Relaxed structures: I4/mcm Mo5Ge3(101) on P21/c MoO2(100)

1 cell of Mo5Ge3(101) on 2 of MoO2(100), with [11-1] along [011]; the film is strained by +2.4% and −1.0% in the plane and −0.3% along its normal. The learned potential PET-MAD placed the film on the substrate, for up to three pairs of terminations. DFT then relaxed up to 6 Å on each side of the interface, with the rest of the substrate held and the rest of the film rigid, and the same atoms of each slab alone.

The interface (18 Ge, 54 Mo and 48 O atoms), relaxed in r2SCAN+rVV10:
120
Lattice="4.8651 5.6361 0 -4.8651 5.6361 0 0 0 40.32" pbc="T T F"
O 1.11 2.232 6.91
O -3.539 5.053 6.911
O 1.326 5.053 6.911
O 1.11 7.868 6.91
Mo 0.163 0.651 7.656
Mo -2.59 3.469 7.655
Mo 2.275 3.469 7.655
Mo 0.163 6.287 7.656
O -1.341 1.947 8.122
O -1.091 4.765 8.119
O 3.774 4.765 8.119
O -1.341 7.583 8.122
O 1.359 3.888 9.268
O -3.79 6.705 9.271
O 1.075 6.705 9.271
O 1.359 9.524 9.268
Mo -0.074 5.139 9.827
Mo -2.357 7.958 9.83
Mo 2.508 7.958 9.83
Mo -0.074 10.776 9.827
O -0.971 3.472 10.586
O -1.459 6.293 10.587
O 3.407 6.293 10.587
O -0.971 9.108 10.586
O 1.475 2.28 11.618
O -3.906 5.097 11.618
O 0.959 5.097 11.618
O 1.475 7.916 11.618
Mo 0.038 3.414 12.411
Mo -2.471 6.232 12.411
Mo 2.395 6.232 12.411
Mo 0.038 9.05 12.411
O -1.065 1.85 12.976
O -1.367 4.668 12.976
O 3.498 4.668 12.976
O -1.065 7.486 12.976
O 1.065 3.855 14.049
O -3.498 6.673 14.049
O 1.367 6.673 14.049
O 1.066 9.491 14.049
Mo -0.038 2.291 14.614
Mo -2.395 5.109 14.614
Mo 2.471 5.109 14.614
Mo -0.038 7.927 14.614
O -1.474 3.424 15.397
O -0.959 6.237 15.367
O 3.91 6.244 15.376
O -1.466 9.069 15.36
O 0.966 2.251 16.417
O -3.378 5.054 16.438
O 1.46 5.086 16.413
O 0.965 7.886 16.441
Mo 0.055 0.582 17.178
Mo -2.472 3.373 17.215
Mo 2.389 3.41 17.163
Mo 0.016 6.209 17.197
O 3.817 4.647 17.736
O -1.381 7.461 17.686
O -1.362 1.815 17.764
O -1.068 4.635 17.804
O 1.341 3.855 18.77
O -3.781 6.644 18.82
O 1.062 6.608 18.835
O 1.371 9.431 18.884
Mo -0.033 10.723 19.337
Mo -0.057 5.082 19.419
Mo 2.446 7.824 19.399
Mo -2.42 7.938 19.355
O -1.064 9.174 20.037
O -1.382 6.374 20.08
O -0.924 3.386 20.196
O 3.517 6.266 20.18
Mo 0.54 2.571 21.539
Ge 2.953 3.566 21.811
Ge 1.126 7.317 21.824
Mo -2.004 3.534 21.979
Mo -1.313 6.53 22.097
Ge -3.734 5.615 22.253
Mo 3.479 6.184 22.317
Mo 0.667 4.86 22.78
Mo 0.099 9.081 23.568
Ge -0.437 2.649 23.893
Mo -2.086 4.699 24.192
Mo -2.834 7.627 24.213
Ge 2.778 4.591 24.256
Mo 2.091 7.319 24.379
Ge -0.4 6.758 24.647
Mo 0.186 0.31 24.95
Mo 0.55 4.558 25.729
Ge 1.172 9.392 26.078
Ge 2.815 5.801 26.44
Mo -1.268 8.789 26.401
Mo -1.316 2.831 26.53
Mo -2.062 5.814 26.461
Ge 1.15 2.248 26.809
Mo 0.563 7.092 27.206
Mo -4.674 5.67 27.895
Ge -0.392 4.872 28.291
Mo 2.094 4.304 28.561
Mo -2.787 3.947 28.703
Mo -2.049 6.95 28.65
Ge 2.813 6.949 28.651
Ge -0.399 9.027 29.036
Mo 0.186 2.545 29.407
Mo 0.581 6.857 30.1
Ge -3.714 5.99 30.456
Mo 3.524 5.447 30.684
Ge -2.049 2.561 30.841
Mo -2.046 8.073 30.92
Ge 1.174 4.483 31.012
Mo -1.315 5.1 30.996
Mo 0.602 9.345 31.648
Mo 0.115 2.333 32.261
Mo 2.11 6.58 32.672
Mo -2.707 6.013 32.917
Ge -0.436 7.297 32.917
Mo 2.66 3.719 32.991
Ge 4.443 5.592 33.23
Mo 0.062 4.771 33.278
Ge -2.179 3.458 33.423

The strained slab of I4/mcm Mo5Ge3(101) alone (18 Ge and 30 Mo atoms), relaxed in r2SCAN+rVV10:
48
Lattice="4.8651 5.6361 0 -4.8651 5.6361 0 0 0 25.6" pbc="T T F"
Mo 0.486 2.511 6.943
Ge 2.894 3.55 7.015
Ge 1.173 7.276 6.976
Mo -1.882 3.483 7.243
Ge -3.737 5.606 7.405
Mo -1.323 6.572 7.433
Mo 3.466 6.215 7.693
Mo 0.655 4.866 8.057
Mo 0.186 9.135 8.755
Ge -0.457 2.698 9.288
Mo -2.109 4.724 9.384
Mo -2.86 7.628 9.366
Ge 2.803 4.532 9.486
Mo 2.079 7.303 9.634
Ge -0.414 6.78 9.871
Mo 0.191 0.326 10.23
Mo 0.575 4.592 10.975
Ge 1.179 9.398 11.299
Mo -1.266 8.79 11.639
Mo -2.058 5.815 11.694
Ge 2.824 5.795 11.682
Mo -1.327 2.841 11.827
Ge 1.152 2.257 12.057
Mo 0.566 7.102 12.453
Mo -4.671 5.679 13.143
Ge -0.39 4.881 13.539
Mo 2.096 4.314 13.808
Mo -2.047 6.959 13.898
Ge 2.815 6.958 13.898
Mo -2.784 3.956 13.951
Ge -0.397 9.036 14.284
Mo 0.189 2.555 14.654
Mo 0.583 6.867 15.348
Ge -3.711 6 15.704
Mo 3.527 5.457 15.932
Ge -2.047 2.571 16.089
Mo -1.313 5.11 16.243
Mo -2.044 8.083 16.167
Ge 1.176 4.492 16.26
Mo 0.604 9.354 16.895
Mo 0.117 2.342 17.508
Mo 2.112 6.589 17.92
Mo 2.663 3.728 18.239
Mo -2.705 6.023 18.164
Ge -0.433 7.307 18.164
Mo 0.065 4.781 18.526
Ge 4.445 5.601 18.478
Ge -2.177 3.467 18.67

The interface (18 Ge, 54 Mo and 48 O atoms), relaxed in r2SCAN+rVV10:
120
Lattice="4.8651 5.6361 0 -4.8651 5.6361 0 0 0 40.32" pbc="T T F"
O 1.11 2.232 6.824
O -3.539 5.053 6.825
O 1.326 5.053 6.825
O 1.11 7.868 6.824
Mo 0.163 0.651 7.569
Mo -2.59 3.469 7.568
Mo 2.275 3.469 7.568
Mo 0.163 6.287 7.569
O -1.341 1.947 8.035
O -1.091 4.765 8.033
O 3.774 4.765 8.033
O -1.341 7.583 8.035
O 1.359 3.888 9.181
O -3.79 6.705 9.185
O 1.075 6.705 9.185
O 1.359 9.524 9.181
Mo -0.074 5.139 9.741
Mo -2.357 7.958 9.744
Mo 2.508 7.958 9.744
Mo -0.074 10.776 9.741
O -0.971 3.472 10.499
O -1.459 6.293 10.5
O 3.407 6.293 10.5
O -0.971 9.108 10.499
O 1.475 2.28 11.531
O -3.906 5.097 11.532
O 0.959 5.097 11.532
O 1.475 7.916 11.531
Mo 0.038 3.414 12.325
Mo -2.471 6.232 12.325
Mo 2.395 6.232 12.325
Mo 0.038 9.05 12.325
O -1.065 1.85 12.89
O -1.367 4.668 12.89
O 3.498 4.668 12.89
O -1.065 7.486 12.89
O 1.065 3.855 13.962
O -3.498 6.673 13.962
O 1.367 6.673 13.962
O 1.066 9.491 13.962
Mo -0.038 2.291 14.527
Mo -2.395 5.109 14.527
Mo 2.471 5.109 14.527
Mo -0.038 7.927 14.527
O -1.482 3.421 15.278
O -0.95 6.239 15.289
O 3.908 6.239 15.284
O -1.467 9.07 15.314
O -3.41 5.09 16.327
O 0.952 7.886 16.336
O 0.954 2.252 16.365
O 1.501 5.061 16.353
Mo 0.018 0.576 17.099
Mo -2.501 3.404 17.076
Mo 2.408 3.356 17.118
Mo 0.053 6.207 17.095
O -1.439 1.79 17.626
O -1.054 4.644 17.606
O 3.815 4.632 17.73
O -1.366 7.421 17.659
O 1.32 9.469 18.703
O 1.447 3.821 18.759
O -3.804 6.627 18.75
O 1.052 6.639 18.818
Mo 2.397 7.934 19.243
Mo -0.078 5.052 19.266
Mo -2.405 7.828 19.338
Mo -0.103 10.754 19.367
O -0.914 3.368 19.698
O -1.46 6.118 20.112
O 3.64 6.491 20.244
O -0.97 8.981 20.213
Mo 0.096 2.541 21.193
Mo 0.35 9.555 21.676
Ge 1.226 4.902 21.846
Ge -2.265 2.966 22.137
Mo -2.124 8.542 22.13
Mo -1.245 5.522 22.155
Mo 3.524 5.955 22.398
Ge -3.651 6.276 22.559
Mo 0.511 7.128 23.059
Mo 0.162 2.995 23.73
Ge -0.471 9.431 24.114
Mo -2.83 4.368 24.395
Mo -2.085 7.373 24.385
Ge 2.76 7.401 24.417
Mo 2.039 4.718 24.546
Ge -0.448 5.274 24.823
Mo 0.14 0.469 25.161
Mo 0.508 7.482 25.923
Ge 1.13 2.639 26.277
Mo -1.364 3.222 26.549
Mo -2.088 6.224 26.643
Ge 2.773 6.222 26.639
Mo -1.37 9.217 26.735
Ge 1.116 9.786 27.004
Mo 0.529 4.941 27.401
Mo 0.157 0.728 28.09
Ge -0.426 7.162 28.486
Mo -2.083 5.097 28.812
Ge 2.771 5.08 28.823
Mo 2.047 7.728 28.78
Mo 2.047 2.451 28.89
Ge -0.421 3.026 29.197
Mo 0.157 9.471 29.612
Mo 0.556 5.226 30.293
Ge -3.772 6.074 30.616
Mo 3.468 6.596 30.876
Ge 2.753 3.822 30.987
Mo -2.059 3.939 31.04
Mo -1.395 6.934 31.123
Ge 1.078 7.498 31.582
Mo 0.523 2.751 31.839
Mo 0.075 9.796 32.299
Mo 2.24 5.398 32.828
Ge -0.338 4.957 32.979
Mo -2.779 5.868 33.025
Mo -1.989 2.835 33.129
Ge -2.054 8.415 33.412
Ge -0.401 0.842 33.48

The strained slab of I4/mcm Mo5Ge3(101) alone (18 Ge and 30 Mo atoms), relaxed in r2SCAN+rVV10:
48
Lattice="4.8651 5.6361 0 -4.8651 5.6361 0 0 0 25.6" pbc="T T F"
Ge 2.359 7.997 6.659
Mo -0.08 2.984 6.753
Ge 1.123 5.193 7.175
Mo 0.689 9.71 7.384
Ge -3.633 6.587 7.633
Mo 2.73 3.2 7.652
Mo -1.531 4.992 7.707
Mo 3.522 5.925 7.92
Mo 0.502 7.357 8.451
Mo 0.093 2.989 9.142
Mo -2.159 7.424 9.718
Ge -0.524 9.457 9.657
Mo -2.883 4.372 9.788
Ge 2.717 7.484 9.762
Mo 1.996 4.8 9.986
Ge -0.495 5.372 10.185
Mo 0.143 0.521 10.566
Mo 0.513 7.524 11.367
Ge 1.101 2.691 11.684
Mo -1.398 3.266 11.963
Mo -2.123 6.269 12.056
Ge 2.738 6.267 12.053
Mo -1.405 9.262 12.149
Ge 1.081 9.83 12.418
Mo 0.495 4.986 12.815
Mo 0.123 0.772 13.504
Ge -0.461 7.206 13.9
Mo -2.118 5.141 14.226
Ge 2.737 5.125 14.237
Mo 2.012 7.772 14.194
Mo 2.012 2.496 14.303
Ge -0.455 3.071 14.61
Mo 0.122 9.515 15.026
Mo 0.521 5.27 15.706
Ge -3.806 6.119 16.029
Mo 3.434 6.64 16.29
Ge 2.719 3.867 16.401
Mo -2.094 3.983 16.453
Mo -1.43 6.978 16.537
Ge 1.043 7.542 16.995
Mo 0.489 2.795 17.253
Mo 0.04 9.84 17.713
Mo 2.205 5.443 18.242
Ge -0.373 5.002 18.393
Mo -2.813 5.912 18.439
Mo -2.023 2.879 18.543
Ge -2.089 8.459 18.826
Ge -0.436 0.887 18.893

The interface (18 Ge, 54 Mo and 48 O atoms), relaxed in r2SCAN+rVV10:
120
Lattice="4.8651 5.6361 0 -4.8651 5.6361 0 0 0 40.32" pbc="T T F"
O 1.11 2.232 6.666
O -3.539 5.053 6.667
O 1.326 5.053 6.667
O 1.11 7.868 6.666
Mo 0.163 0.651 7.412
Mo -2.59 3.469 7.411
Mo 2.275 3.469 7.411
Mo 0.163 6.287 7.412
O -1.341 1.947 7.878
O -1.091 4.765 7.875
O 3.774 4.765 7.875
O -1.341 7.583 7.878
O 1.359 3.888 9.024
O -3.79 6.705 9.027
O 1.075 6.705 9.027
O 1.359 9.524 9.024
Mo -0.074 5.139 9.583
Mo -2.357 7.958 9.586
Mo 2.508 7.958 9.586
Mo -0.074 10.776 9.583
O -0.971 3.472 10.342
O -1.459 6.293 10.343
O 3.407 6.293 10.343
O -0.971 9.108 10.342
O 1.475 2.28 11.374
O -3.906 5.097 11.374
O 0.959 5.097 11.374
O 1.475 7.916 11.374
Mo 0.038 3.414 12.168
Mo -2.471 6.232 12.168
Mo 2.395 6.232 12.168
Mo 0.038 9.05 12.168
O -1.065 1.85 12.732
O -1.367 4.668 12.732
O 3.498 4.668 12.732
O -1.065 7.486 12.732
O 1.065 3.855 13.805
O -3.498 6.673 13.805
O 1.367 6.673 13.805
O 1.066 9.491 13.805
Mo -0.038 2.291 14.37
Mo -2.395 5.109 14.37
Mo 2.471 5.109 14.37
Mo -0.038 7.927 14.37
O -1.469 3.426 15.115
O -0.954 6.244 15.144
O 3.908 6.235 15.112
O -1.484 9.054 15.129
O 0.959 2.24 16.183
O -3.402 5.064 16.17
O 1.477 5.068 16.196
O 0.965 7.894 16.181
Mo 0.028 0.545 16.926
Mo -2.461 3.406 16.919
Mo 2.377 3.366 16.962
Mo 0.058 6.233 16.973
O -1.378 1.816 17.441
O 3.798 4.604 17.491
O -1.05 4.658 17.488
O -1.37 7.465 17.526
O 1.357 3.798 18.589
O -3.822 6.583 18.558
O 1.075 6.662 18.644
O 1.372 9.447 18.583
Mo -0.053 5.072 19.131
Mo 2.548 7.918 19.107
Mo -0.061 10.657 19.103
Mo -2.455 7.811 19.174
O -0.951 3.438 19.67
O 3.466 6.286 19.807
O -1.446 6.226 19.924
O -1.119 9.137 19.875
Ge 1.003 1.719 21.548
Ge -2.397 3.323 21.646
Mo 2.804 3.501 21.619
Mo 3.454 6.432 21.802
Ge 1.001 5.5 22
Mo -1.583 6 21.985
Mo 0.578 10.579 22.61
Mo -0.05 3.411 23.27
Ge -0.503 8.238 23.36
Mo 2.686 4.643 23.897
Mo 1.922 7.588 23.936
Ge -2.202 4.514 23.983
Mo -2.849 7.268 24.05
Ge -0.493 1.101 24.359
Mo 0.035 5.969 24.586
Mo 0.435 10.158 25.451
Ge 1.044 3.729 25.753
Mo -1.389 3.121 26.09
Ge -2.164 5.775 26.138
Mo 2.682 5.767 26.143
Mo -1.419 8.432 26.196
Ge 1.044 7.832 26.501
Mo 0.439 1.418 26.896
Mo 0.067 5.632 27.586
Ge -0.516 10.47 27.981
Mo -2.895 4.266 28.251
Ge -2.177 6.911 28.341
Mo 2.692 6.912 28.34
Mo 1.962 3.912 28.431
Ge -0.534 3.342 28.678
Mo 0.063 8.146 29.076
Mo 0.462 1.196 29.784
Ge 1.035 5.995 30.178
Mo -1.459 5.415 30.398
Ge -2.149 8.13 30.592
Mo 2.699 8.073 30.601
Ge -3.824 4.465 30.707
Mo 3.407 5.021 30.66
Mo 0.471 3.68 31.272
Mo 0.063 7.952 31.945
Mo -2.925 6.53 32.413
Ge -0.661 1.537 32.568
Mo -2.182 3.833 32.691
Mo 2.013 5.757 32.66
Mo -0.032 10.358 33.006
Ge -0.575 5.826 33.234
Ge -1.943 8.805 33.515
Mo 0.461 3.598 33.681

The strained slab of I4/mcm Mo5Ge3(101) alone (18 Ge and 30 Mo atoms), relaxed in r2SCAN+rVV10:
48
Lattice="4.8651 5.6361 0 -4.8651 5.6361 0 0 0 25.6" pbc="T T F"
Ge 0.92 1.466 6.569
Ge -2.276 3.313 6.788
Mo 2.522 3.482 7.04
Ge 0.865 5.67 7.109
Mo 3.364 6.431 7.154
Mo -1.701 6.047 7.353
Mo 0.534 10.485 7.88
Mo 0.101 3.423 8.358
Ge -0.513 8.189 8.521
Mo 2.617 4.596 9.095
Mo 1.905 7.532 9.11
Ge -2.172 4.391 9.164
Mo -2.877 7.206 9.282
Ge -0.511 1.09 9.556
Mo 0.023 5.932 9.831
Mo 0.419 10.122 10.616
Ge 1.022 3.711 10.996
Mo -1.412 3.088 11.31
Ge -2.193 5.725 11.342
Mo 2.671 5.76 11.363
Mo -1.456 8.406 11.405
Ge 1.011 7.807 11.713
Mo 0.41 1.385 12.107
Mo 0.038 5.598 12.797
Ge -0.546 10.436 13.192
Mo -2.925 4.233 13.462
Mo 1.932 3.879 13.642
Ge -2.206 6.877 13.552
Mo 2.662 6.878 13.552
Ge -0.563 3.308 13.89
Mo 0.033 8.113 14.287
Mo 0.432 1.162 14.996
Ge 1.005 5.962 15.389
Mo -1.489 5.381 15.61
Mo 2.67 8.04 15.812
Ge -2.179 8.096 15.804
Mo 3.377 4.987 15.871
Ge 1.012 10.067 15.919
Mo 0.442 3.646 16.484
Mo 0.033 7.918 17.156
Mo -2.955 6.497 17.624
Ge -0.691 1.504 17.779
Mo -2.211 3.799 17.902
Mo 1.983 5.723 17.872
Mo -0.062 10.324 18.217
Ge -0.605 5.792 18.445
Ge -1.972 8.772 18.726
Mo 0.431 3.564 18.892
